Relaxed point defects in NaTl4In5Se10 (R-3m)

Each is one defect in a periodic cell, named by the atoms that it adds and removes. Nearby atoms may have rearranged, and its site needn't be the most stable one. Unless it was free, the lattice is the bulk crystal's, which may come from another functional.

Na in place of one Se atom (In80Na17Se159Tl64, charge +3), loosely relaxed in r2SCAN+rVV10:
320
Lattice="-16.0401 0 0 -8.02 -13.8911 0 -8.02 4.6304 37.4284" pbc="T T T"
Se -20.047 -11.57 1.889
Se -16.039 -11.574 1.889
Se -12.03 -11.569 1.886
Se -8.018 -11.568 1.892
Se -18.046 -8.097 1.889
Se -14.032 -8.097 1.889
Se -10.021 -8.092 1.898
Se -6.015 -8.091 1.899
Se -16.038 -4.626 1.887
Se -12.021 -4.626 1.901
Se -8.018 -4.625 1.914
Se -4.014 -4.626 1.899
Se -14.032 -1.153 1.89
Se -10.019 -1.159 1.9
Se -6.017 -1.158 1.898
Se -2.005 -1.154 1.89
In -22.056 -12.733 3.415
In -18.051 -12.734 3.415
In -14.035 -12.733 3.411
In -10.03 -12.732 3.414
In -20.054 -9.261 3.415
In -16.044 -9.26 3.409
In -12.031 -9.261 3.412
In -8.023 -9.258 3.423
In -18.046 -5.784 3.413
In -14.039 -5.784 3.414
In -10.024 -5.787 3.436
In -6.02 -5.784 3.436
In -16.042 -2.314 3.413
In -12.034 -2.312 3.424
In -8.021 -2.317 3.436
In -4.012 -2.312 3.424
Se -16.046 0.001 4.946
Se -22.06 -10.421 4.954
Se -18.045 -10.416 4.955
Se -14.046 -10.417 4.95
Se -10.033 -10.422 4.953
Se -16.046 -6.952 4.953
Se -8.024 -6.957 4.982
Se -20.05 -6.948 4.952
Se -12.042 -6.95 4.954
Se -18.047 -3.474 4.953
Se -14.043 -3.476 4.954
Se -10.04 -3.469 4.979
Se -6.008 -3.467 4.983
Se -12.035 0.002 4.957
Se -8.025 0.005 4.953
Se -4.015 0.004 4.954
Tl -24.063 -11.572 7.189
Tl -20.042 -11.567 7.193
Tl -16.041 -11.571 7.184
Tl -12.044 -11.564 7.194
Tl -22.038 -8.106 7.21
Tl -18.043 -8.101 7.185
Tl -14.041 -8.104 7.182
Tl -10.043 -8.107 7.21
Tl -20.036 -4.641 7.21
Tl -16.041 -4.641 7.193
Tl -12.045 -4.64 7.208
Tl -8.02 -4.629 7.225
Tl -18.049 -1.154 7.187
Tl -14.039 -1.154 7.189
Tl -10.022 -1.136 7.208
Tl -6.018 -1.134 7.209
Se -24.056 -9.246 9.517
Se -22.043 -5.788 9.531
Se -10.032 -5.787 9.529
Se -20.055 -2.313 9.517
Se -16.042 -2.332 9.516
Se -12.02 -2.312 9.512
Se -8.018 -2.299 9.527
Se -18.063 1.172 9.517
Se -14.019 1.172 9.512
Se -18.039 -12.692 9.579
Se -14.039 -12.688 9.584
Se -20.015 -9.27 9.581
Se -16.036 -9.257 9.577
Se -12.062 -9.267 9.582
Se -18.01 -5.808 9.583
Se -14.061 -5.808 9.58
In -22.048 -10.4 11.019
In -10.033 -10.396 11.017
In -8.021 -6.936 11.043
In -18.06 -3.488 11.019
In -14.023 -3.485 11.013
In -10.021 -3.473 11.041
In -6.022 -3.473 11.042
In -16.041 0.003 10.966
In -12.013 0.001 11.015
In -4.033 0 11.019
In -18.018 -10.401 11.09
In -14.06 -10.4 11.099
In -16.039 -6.974 11.094
In -20.057 -6.94 11.073
In -12.023 -6.938 11.073
In -8.023 -0.007 11.072
Se -24.066 -11.578 12.544
Se -18.05 -1.158 12.545
Se -14.04 -1.16 12.542
Se -22.066 -8.109 12.587
Se -10.021 -8.107 12.588
Se -20.055 -4.622 12.588
Se -12.035 -4.621 12.586
Se -8.024 -4.63 12.58
Se -10.039 -1.163 12.585
Se -6.013 -1.163 12.587
Se -20.141 -11.628 12.656
Se -16.047 -11.592 12.65
Se -11.946 -11.626 12.662
Se -18.061 -8.099 12.65
Se -14.03 -8.097 12.652
Se -16.042 -4.533 12.659
Tl -16.045 -2.268 14.595
Tl -18.002 1.127 14.608
Tl -14.08 1.132 14.611
Tl -20.079 -9.28 14.876
Tl -16.044 -9.262 14.905
Tl -12.001 -9.281 14.879
Tl -24.06 -9.242 14.862
Tl -22.063 -5.782 14.854
Tl -18.047 -5.752 14.878
Tl -10.02 -5.781 14.851
Tl -14.035 -5.75 14.881
Tl -20.07 -2.323 14.861
Tl -12.015 -2.321 14.862
Tl -8.022 -2.322 14.854
Tl -10.057 1.14 14.878
Tl -5.985 1.139 14.879
Na -16.065 -0.06 17.021
Se -20.03 -6.955 17.137
Se -12.047 -6.955 17.133
Se -8.018 0.022 17.143
Se -25.995 -10.477 17.19
Se -22.12 -10.475 17.197
Se -18.054 -10.423 17.162
Se -14.024 -10.422 17.159
Se -24.058 -6.954 17.172
Se -16.038 -6.932 17.154
Se -22.043 -3.464 17.178
Se -10.032 -3.464 17.173
Se -18.026 -3.373 17.196
Se -14.053 -3.373 17.192
Se -19.959 -0.03 17.197
Se -12.114 -0.027 17.201
In -20.045 -11.573 18.688
In -16.042 -11.568 18.704
In -12.034 -11.574 18.682
In -22.034 -8.063 18.686
In -18.037 -8.108 18.698
In -14.046 -8.107 18.698
In -10.049 -8.064 18.685
In -20.076 -4.673 18.689
In -12.009 -4.671 18.682
In -24.063 -4.633 18.727
In -16.041 -4.633 18.678
In -9.978 -1.161 18.69
In -6.064 -1.161 18.692
In -24.061 -11.243 18.961
In -18.343 -1.326 18.981
In -13.742 -1.323 18.974
Se -16.043 -2.221 20.121
Se -17.962 1.108 20.124
Se -14.126 1.106 20.122
Se -20.076 -9.268 20.203
Se -16.045 -9.264 20.227
Se -12.014 -9.269 20.198
Se -22.053 -5.795 20.224
Se -18.054 -5.768 20.199
Se -14.033 -5.768 20.196
Se -10.037 -5.797 20.221
Se -8.023 -2.315 20.226
Se -10.045 1.134 20.207
Se -6.002 1.137 20.203
Se -24.067 -9.09 20.368
Se -20.204 -2.409 20.376
Se -11.884 -2.414 20.371
Tl -20.044 -6.947 22.543
Tl -12.033 -6.948 22.541
Tl -8.017 -0.002 22.545
Tl -26.085 -10.436 22.61
Tl -22.03 -10.443 22.607
Tl -18.045 -10.42 22.555
Tl -14.032 -10.42 22.552
Tl -16.038 -6.943 22.554
Tl -18.012 -3.486 22.614
Tl -14.059 -3.487 22.613
Tl -20.041 0.029 22.615
Tl -16.039 -0.003 22.63
Tl -12.034 0.029 22.612
Tl -24.06 -6.848 22.664
Tl -22.134 -3.523 22.669
Tl -9.94 -3.526 22.666
Se -26.059 -8.11 24.808
Se -22.051 -8.113 24.805
Se -18.036 -8.104 24.816
Se -14.033 -8.105 24.817
Se -20.035 -4.623 24.81
Se -16.034 -4.635 24.836
Se -12.03 -4.625 24.81
Se -22.038 -1.155 24.811
Se -18.041 -1.16 24.833
Se -14.031 -1.159 24.829
Se -10.029 -1.156 24.808
Se -20.05 2.319 24.835
Se -16.034 2.316 24.829
Se -12.022 2.317 24.831
Se -8.015 2.317 24.816
Se -24.054 -4.628 24.909
In -28.075 -9.262 26.371
In -24.058 -9.264 26.368
In -20.04 -9.266 26.367
In -16.038 -9.265 26.362
In -26.076 -5.8 26.403
In -22.038 -5.797 26.397
In -18.038 -5.798 26.37
In -14.036 -5.798 26.37
In -24.055 -2.304 26.403
In -20.047 -2.319 26.375
In -16.037 -2.323 26.387
In -12.03 -2.318 26.371
In -22.057 1.16 26.369
In -18.046 1.158 26.384
In -14.029 1.156 26.384
In -10.021 1.161 26.367
Se -26.069 -10.418 27.879
Se -22.053 -10.419 27.877
Se -18.042 -10.423 27.882
Se -14.038 -10.423 27.882
Se -24.058 -6.965 27.888
Se -20.049 -6.955 27.871
Se -16.04 -6.957 27.883
Se -12.035 -6.954 27.878
Se -22.041 -3.473 27.895
Se -18.047 -3.485 27.882
Se -14.031 -3.486 27.881
Se -10.037 -3.471 27.889
Se -20.056 -0.004 27.88
Se -16.041 -0.005 27.882
Se -12.024 -0.006 27.88
Se -8.023 -0.003 27.873
Tl -26.064 -8.11 30.222
Tl -22.05 -8.111 30.222
Tl -18.042 -8.109 30.218
Tl -14.036 -8.11 30.218
Tl -24.056 -4.633 30.218
Tl -20.042 -4.637 30.223
Tl -16.037 -4.634 30.207
Tl -12.031 -4.635 30.222
Tl -22.051 -1.157 30.222
Tl -18.046 -1.162 30.212
Tl -14.032 -1.162 30.212
Tl -10.025 -1.159 30.222
Tl -20.048 2.314 30.208
Tl -16.038 2.314 30.212
Tl -12.027 2.312 30.206
Tl -8.017 2.313 30.218
Se -28.064 -9.262 32.469
Se -24.052 -9.262 32.472
Se -20.043 -9.263 32.469
Se -16.032 -9.263 32.467
Se -26.057 -5.786 32.471
Se -22.047 -5.788 32.474
Se -18.036 -5.788 32.471
Se -14.028 -5.789 32.474
Se -24.053 -2.317 32.468
Se -20.042 -2.318 32.471
Se -16.034 -2.316 32.467
Se -12.022 -2.317 32.47
Se -22.047 1.16 32.471
Se -18.036 1.157 32.471
Se -14.029 1.159 32.469
Se -10.018 1.159 32.474
In -28.064 -6.95 34.001
In -20.043 -6.951 34.002
In -24.057 -6.948 34.006
In -16.038 -6.948 34.005
In -26.058 -3.474 34.005
In -22.053 -3.473 34.006
In -18.036 -3.475 34.004
In -14.034 -3.473 34.004
In -24.054 -0.003 34.002
In -20.045 -0.001 34.004
In -16.035 -0.004 34
In -12.028 -0.002 34.004
In -22.047 3.469 34.004
In -18.044 3.47 34.005
In -14.028 3.469 34.004
In -10.023 3.472 34.005
Se -30.078 -8.109 35.532
Se -26.066 -8.11 35.536
Se -22.057 -8.108 35.533
Se -18.045 -8.109 35.536
Se -28.073 -4.636 35.531
Se -24.06 -4.636 35.537
Se -20.051 -4.636 35.53
Se -16.04 -4.636 35.537
Se -26.067 -1.161 35.533
Se -22.054 -1.162 35.536
Se -18.047 -1.163 35.534
Se -14.037 -1.162 35.537
Se -24.062 2.31 35.531
Se -20.049 2.308 35.538
Se -16.042 2.309 35.533
Se -12.031 2.308 35.536
Na -26.067 -5.787 37.417
Na -22.057 -5.787 37.418
Na -18.046 -5.786 37.42
Na -14.037 -5.786 37.421
Na -24.062 -2.314 37.417
Na -20.05 -2.315 37.42
Na -16.042 -2.315 37.421
Na -12.032 -2.314 37.419
Na -22.054 1.158 37.421
Na -18.045 1.158 37.422
Na -14.037 1.159 37.421
Na -10.028 1.158 37.42
Na -20.05 4.629 37.421
Na -16.04 4.629 37.42
Na -12.032 4.63 37.42
Na -8.021 4.63 37.42

Na in place of one In atom (In79Na17Se160Tl64, charge -2), relaxed in r2SCAN+rVV10:
320
Lattice="-16.0401 0 0 -8.02 -13.8911 0 -8.02 4.6304 37.4284" pbc="T T T"
Na -18.045 -10.418 -0.001
Na -14.034 -10.419 -0.001
Na -10.025 -10.418 0
Na -6.015 -10.419 0.001
Na -16.041 -6.945 -0.002
Na -12.03 -6.946 0
Na -8.019 -6.947 0.002
Na -4.01 -6.946 0
Na -14.035 -3.473 0
Na -10.024 -3.473 0.003
Na -6.014 -3.473 0.002
Na -2.004 -3.472 0.001
Na -12.03 -0.001 0.001
Na -8.019 0 0.001
Na -4.01 0 0
Na 0 -0.001 0
Se -20.049 -11.572 1.887
Se -16.039 -11.575 1.883
Se -12.028 -11.572 1.886
Se -8.02 -11.572 1.891
Se -18.048 -8.096 1.883
Se -14.031 -8.097 1.882
Se -10.023 -8.098 1.892
Se -6.014 -8.098 1.89
Se -16.039 -4.625 1.887
Se -12.029 -4.626 1.89
Se -8.018 -4.626 1.892
Se -4.01 -4.626 1.891
Se -14.034 -1.154 1.892
Se -10.024 -1.153 1.89
Se -6.014 -1.155 1.892
Se -2.004 -1.152 1.889
In -22.059 -12.731 3.434
In -18.05 -12.732 3.43
In -14.039 -12.731 3.431
In -10.031 -12.733 3.433
In -20.054 -9.261 3.43
In -16.045 -9.259 3.42
In -12.037 -9.261 3.43
In -8.024 -9.26 3.435
In -18.048 -5.787 3.431
In -14.041 -5.788 3.429
In -10.03 -5.786 3.434
In -6.02 -5.788 3.434
In -16.047 -2.315 3.433
In -12.033 -2.315 3.435
In -8.027 -2.314 3.434
In -4.012 -2.314 3.435
Se -18.044 -10.415 4.946
Se -14.051 -10.414 4.947
Se -16.047 -6.955 4.946
Se -22.059 -10.418 4.956
Se -10.035 -10.419 4.953
Se -20.055 -6.947 4.954
Se -12.039 -6.948 4.954
Se -8.029 -6.947 4.959
Se -18.051 -3.478 4.957
Se -14.044 -3.476 4.952
Se -10.033 -3.475 4.961
Se -6.022 -3.473 4.957
Se -16.047 -0.001 4.954
Se -12.036 0.001 4.955
Se -8.026 0.002 4.955
Se -4.02 0 4.955
Tl -24.062 -11.569 7.257
Tl -20.037 -11.564 7.256
Tl -16.041 -11.573 7.258
Tl -12.046 -11.564 7.256
Tl -22.055 -8.099 7.261
Tl -18.047 -8.099 7.255
Tl -14.036 -8.098 7.259
Tl -10.03 -8.101 7.26
Tl -20.05 -4.628 7.261
Tl -16.042 -4.645 7.254
Tl -12.035 -4.629 7.261
Tl -8.022 -4.627 7.264
Tl -18.05 -1.157 7.259
Tl -14.034 -1.157 7.256
Tl -10.026 -1.151 7.262
Tl -6.017 -1.151 7.261
Se -22.031 -12.714 9.485
Se -10.05 -12.714 9.486
Se -16.04 -9.255 9.543
Se -24.061 -9.245 9.527
Se -20.047 -9.247 9.538
Se -12.033 -9.249 9.539
Se -22.055 -5.781 9.531
Se -18.051 -5.789 9.542
Se -14.032 -5.787 9.538
Se -10.027 -5.784 9.533
Se -20.057 -2.313 9.53
Se -16.04 -2.339 9.486
Se -12.023 -2.314 9.53
Se -8.019 -2.308 9.533
Se -10.018 1.161 9.538
Se -6.023 1.161 9.539
In -16.042 0.002 10.997
In -22.061 -10.412 11.067
In -18.053 -10.42 11.075
In -14.035 -10.419 11.076
In -10.026 -10.413 11.07
In -20.065 -6.937 11.092
In -16.042 -6.938 11.077
In -12.028 -6.938 11.09
In -8.022 -6.938 11.08
In -18.052 -3.469 11.07
In -14.034 -3.47 11.072
In -10.023 -3.472 11.08
In -6.023 -3.474 11.082
In -12.031 -0.001 11.07
In -8.024 -0.007 11.092
In -4.016 -0.001 11.07
Se -24.065 -11.61 12.534
Se -18.023 -1.139 12.536
Se -14.069 -1.14 12.537
Se -20.065 -11.58 12.587
Se -16.047 -11.576 12.599
Se -12.029 -11.58 12.589
Se -22.068 -8.106 12.6
Se -18.052 -8.103 12.596
Se -14.042 -8.106 12.6
Se -10.026 -8.104 12.596
Se -20.058 -4.624 12.601
Se -16.047 -4.622 12.59
Se -12.033 -4.624 12.599
Se -8.027 -4.632 12.591
Se -10.036 -1.164 12.601
Se -6.018 -1.165 12.601
Tl -20.066 -9.258 14.91
Tl -16.043 -9.258 14.906
Tl -12.016 -9.259 14.909
Tl -18.052 -5.774 14.909
Tl -14.028 -5.773 14.909
Tl -16.042 -2.305 14.906
Tl -10.035 1.149 14.906
Tl -6.008 1.149 14.907
Tl -18.039 1.16 14.905
Tl -14.041 1.161 14.909
Tl -24.059 -9.298 14.957
Tl -22.096 -5.763 14.994
Tl -9.984 -5.762 14.999
Tl -8.02 -2.361 14.997
Tl -20.016 -2.293 14.956
Tl -12.065 -2.292 14.957
Se -24.055 -7.08 17.118
Se -21.938 -3.403 17.119
Se -10.141 -3.4 17.116
Se -26.073 -10.426 17.208
Se -22.041 -10.428 17.208
Se -18.037 -10.411 17.168
Se -14.036 -10.411 17.17
Se -20.033 -6.948 17.167
Se -16.036 -6.948 17.166
Se -12.04 -6.949 17.166
Se -18.022 -3.47 17.207
Se -14.05 -3.472 17.207
Se -20.039 0.022 17.201
Se -16.036 0.005 17.189
Se -12.036 0.021 17.207
Se -8.015 0.019 17.159
In -20.048 -11.573 18.713
In -22.071 -8.069 18.714
In -18.042 -8.102 18.701
In -14.034 -8.101 18.702
In -10.004 -8.068 18.711
In -20.087 -4.629 18.713
In -16.038 -4.631 18.712
In -11.993 -4.629 18.711
Na -8.021 -4.631 18.711
In -18.044 -1.154 18.72
In -14.036 -1.156 18.722
In -10.004 -1.188 18.71
In -6.033 -1.188 18.709
In -20.047 2.316 18.711
In -16.04 2.317 18.724
In -8.021 2.314 18.7
Se -20.043 -9.278 20.221
Se -16.041 -9.266 20.233
Se -12.041 -9.281 20.219
Se -18.029 -5.786 20.217
Se -14.055 -5.787 20.22
Se -10.039 1.169 20.219
Se -6.004 1.171 20.214
Se -24.063 -9.276 20.26
Se -21.939 -5.858 20.307
Se -10.142 -5.856 20.304
Se -20.038 -2.309 20.253
Se -16.045 -2.311 20.254
Se -12.046 -2.309 20.257
Se -8.021 -2.18 20.305
Se -18.042 1.153 20.257
Se -14.04 1.154 20.255
Tl -24.059 -6.898 22.429
Tl -22.094 -3.495 22.424
Tl -9.981 -3.496 22.424
Tl -26.071 -10.407 22.517
Tl -22.047 -10.407 22.518
Tl -18.038 -10.418 22.518
Tl -14.039 -10.418 22.519
Tl -20.016 -6.965 22.469
Tl -16.038 -6.954 22.52
Tl -12.061 -6.966 22.468
Tl -18.053 -3.485 22.515
Tl -14.028 -3.486 22.516
Tl -20.063 -0.001 22.516
Tl -16.039 0 22.519
Tl -12.014 0 22.518
Tl -8.017 0.038 22.467
Se -26.062 -8.096 24.822
Se -22.046 -8.097 24.827
Se -24.054 -4.627 24.839
Se -20.046 -4.633 24.827
Se -16.035 -4.638 24.841
Se -12.019 -4.634 24.823
Se -22.053 -1.155 24.828
Se -18.04 -1.156 24.829
Se -14.028 -1.156 24.825
Se -10.013 -1.155 24.828
Se -20.052 2.321 24.841
Se -16.032 2.318 24.826
Se -12.018 2.321 24.843
Se -18.009 -8.12 24.888
Se -14.059 -8.12 24.889
Se -8.014 2.351 24.891
In -24.059 -9.253 26.333
In -26.06 -5.789 26.341
In -22.055 -5.787 26.346
In -24.055 -2.318 26.345
In -20.056 -2.322 26.335
In -16.036 -2.319 26.349
In -12.019 -2.323 26.332
In -18.044 1.159 26.35
In -14.031 1.156 26.349
In -28.064 -9.255 26.355
In -20.047 -9.255 26.356
In -16.038 -9.263 26.427
In -18.05 -5.793 26.354
In -14.025 -5.791 26.355
In -22.058 1.151 26.355
In -10.017 1.153 26.357
Se -26.059 -10.421 27.886
Se -22.062 -10.421 27.883
Se -24.06 -6.951 27.891
Se -20.06 -6.946 27.899
Se -16.04 -6.92 27.937
Se -12.023 -6.946 27.898
Se -22.054 -3.478 27.895
Se -18.047 -3.473 27.884
Se -14.031 -3.474 27.884
Se -10.025 -3.478 27.889
Se -20.046 -0.009 27.885
Se -16.041 -0.005 27.885
Se -12.032 -0.011 27.885
Se -8.022 -0.015 27.901
Se -10.05 3.453 27.94
Se -5.99 3.454 27.937
Tl -26.064 -8.109 30.165
Tl -22.054 -8.109 30.165
Tl -18.047 -8.103 30.169
Tl -14.029 -8.103 30.167
Tl -24.058 -4.634 30.162
Tl -20.045 -4.632 30.164
Tl -16.037 -4.616 30.172
Tl -12.03 -4.633 30.165
Tl -22.052 -1.159 30.166
Tl -18.044 -1.162 30.168
Tl -14.034 -1.161 30.169
Tl -10.026 -1.162 30.165
Tl -20.035 2.305 30.171
Tl -16.039 2.313 30.169
Tl -12.044 2.303 30.171
Tl -8.018 2.308 30.169
Se -28.06 -9.262 32.472
Se -24.054 -9.263 32.474
Se -20.045 -9.262 32.472
Se -16.032 -9.261 32.475
Se -26.059 -5.788 32.471
Se -22.047 -5.786 32.47
Se -18.036 -5.784 32.475
Se -14.028 -5.783 32.474
Se -24.052 -2.315 32.468
Se -20.04 -2.314 32.473
Se -16.034 -2.306 32.482
Se -12.025 -2.315 32.474
Se -22.046 1.16 32.475
Se -18.03 1.154 32.484
Se -14.036 1.155 32.483
Se -10.02 1.158 32.475
In -28.067 -6.949 33.994
In -24.055 -6.947 33.995
In -20.045 -6.948 33.993
In -16.034 -6.946 33.997
In -26.059 -3.473 33.996
In -22.051 -3.473 33.995
In -18.039 -3.473 33.999
In -14.032 -3.473 33.998
In -24.055 -0.003 33.994
In -20.045 -0.001 34
In -16.034 -0.002 34.009
In -12.028 -0.002 33.998
In -22.048 3.473 33.997
In -18.042 3.472 33.999
In -14.03 3.472 33.999
In -10.022 3.473 33.995
Se -30.077 -8.107 35.542
Se -26.066 -8.106 35.539
Se -22.056 -8.106 35.539
Se -18.046 -8.107 35.539
Se -28.07 -4.636 35.538
Se -24.061 -4.636 35.538
Se -20.053 -4.636 35.537
Se -16.041 -4.636 35.542
Se -26.066 -1.161 35.539
Se -22.056 -1.163 35.539
Se -18.049 -1.163 35.547
Se -14.032 -1.165 35.548
Se -24.061 2.31 35.536
Se -20.051 2.31 35.543
Se -16.041 2.314 35.546
Se -12.031 2.31 35.542
